Relaxed point defects in InScB2O6 (R-3)

Each is one defect in a periodic cell, named by the atoms that it adds and removes. Nearby atoms may have rearranged, and its site needn't be the most stable one. Unless it was free, the lattice is the bulk crystal's, which may come from another functional.

One O vacancy (B26In13O77Sc13), relaxed in r2SCAN:
129
Lattice="9.6075 2.7735 -5.1288 -7.2056 6.9336 -5.1288 2.4019 9.7071 5.1288" pbc="T T T"
Sc 2.431 12.41 -7.768
Sc 0.025 8.269 -7.734
Sc 4.776 8.307 -7.706
O 6.18 5.519 -6.411
B 4.803 5.551 -6.405
O -0.646 6.769 -6.395
O 4.146 6.763 -6.412
O 1.689 8.545 -6.417
O 6.476 8.539 -6.429
O -3.105 8.562 -6.412
B -2.365 9.726 -6.414
O -0.992 9.684 -6.43
B 2.408 9.715 -6.414
O 3.784 9.683 -6.43
O 1.759 10.936 -6.423
O 4.038 12.708 -6.424
B 4.777 13.88 -6.422
O 4.122 15.082 -6.435
In 2.178 15.016 -5.307
In -2.392 6.945 -5.126
In 2.406 6.941 -5.116
In 7.205 6.951 -5.133
In 0.02 11.09 -5.116
In 4.8 11.109 -5.132
O 7.946 5.336 -3.856
O 3.38 16.625 -3.886
B 4.746 16.615 -3.878
O 7.876 2.954 -3.834
O 1.047 4.22 -3.819
B 2.425 4.184 -3.816
O 5.847 4.214 -3.818
B 7.22 4.161 -3.844
O -1.683 5.344 -3.822
O 3.153 5.356 -3.801
O -4.143 7.107 -3.839
O 0.663 7.117 -3.82
O 5.475 7.13 -3.827
O -6.173 8.343 -3.843
B -4.788 8.316 -3.845
B 0.004 8.326 -3.832
B 4.808 8.336 -3.841
O 8.234 8.333 -3.792
O -1.372 8.364 -3.826
O 3.433 8.362 -3.827
O -4.086 9.496 -3.83
O 0.726 9.498 -3.822
O 5.524 9.51 -3.846
O -1.733 11.281 -3.835
O 3.067 11.251 -3.824
O 7.868 11.286 -3.848
B -2.392 12.491 -3.839
O 1.034 12.501 -3.805
B 2.413 12.463 -3.805
O 5.828 12.522 -3.838
B 7.204 12.494 -3.846
O 3.119 13.637 -3.81
O -1.673 13.664 -3.839
O 5.452 15.425 -3.845
O 5.48 17.799 -3.847
O 0.639 15.461 -3.734
Sc 0.003 5.556 -2.555
Sc 4.861 5.581 -2.55
Sc -2.395 9.72 -2.555
Sc 7.201 9.752 -2.57
Sc 4.791 13.888 -2.574
Sc 2.406 9.71 -2.547
Sc 0.009 13.876 -2.54
O -0.71 1.607 -1.29
B 0.006 2.782 -1.275
O 1.384 2.75 -1.273
O -0.65 3.993 -1.279
O 4.197 4.016 -1.277
O 1.703 5.761 -1.286
O 6.703 5.842 -1.285
B -2.411 6.939 -1.289
O -1.033 6.899 -1.278
B 2.425 6.933 -1.276
O 3.806 6.903 -1.277
O 1.763 8.141 -1.28
O -3.065 8.152 -1.3
O 6.577 8.196 -1.266
O -0.715 9.921 -1.287
O 4.09 9.93 -1.283
O 8.867 9.936 -1.325
O -3.453 11.053 -1.293
B 0.001 11.1 -1.271
O 1.377 11.066 -1.276
B 4.801 11.111 -1.279
O 6.177 11.084 -1.294
B 9.596 11.093 -1.289
O 10.974 11.065 -1.316
O -0.665 12.304 -1.274
O 4.139 12.316 -1.282
O 8.952 12.317 -1.276
O -3.122 14.087 -1.295
O 1.687 14.091 -1.266
O 6.485 14.087 -1.282
O -1.027 15.226 -1.275
O 3.784 15.231 -1.278
B -2.402 15.261 -1.279
B 2.407 15.264 -1.269
O -3.057 16.473 -1.285
B 7.316 7.054 -1.154
In 2.428 4.171 -0.001
In 0.01 8.323 0.003
In 4.799 8.345 0.027
In -2.417 12.486 0.003
In 2.41 12.495 0.019
In 7.207 12.494 0.01
O 0.664 4.326 1.312
B 0.003 5.538 1.3
O 3.437 5.588 1.299
O 0.72 6.711 1.281
O 3.055 8.506 1.306
B 2.4 9.718 1.299
B 7.197 9.73 1.326
O 1.023 9.752 1.297
O 5.816 9.772 1.301
O -1.687 10.895 1.299
O 3.121 10.892 1.31
O 7.911 10.908 1.306
O 0.663 12.669 1.31
O 5.475 12.678 1.315
O -1.377 13.907 1.299
B 0 13.877 1.297
Sc 2.389 6.929 2.577
Sc -0.003 11.1 2.572
Sc 4.811 11.112 2.577
In 2.389 9.682 5.107
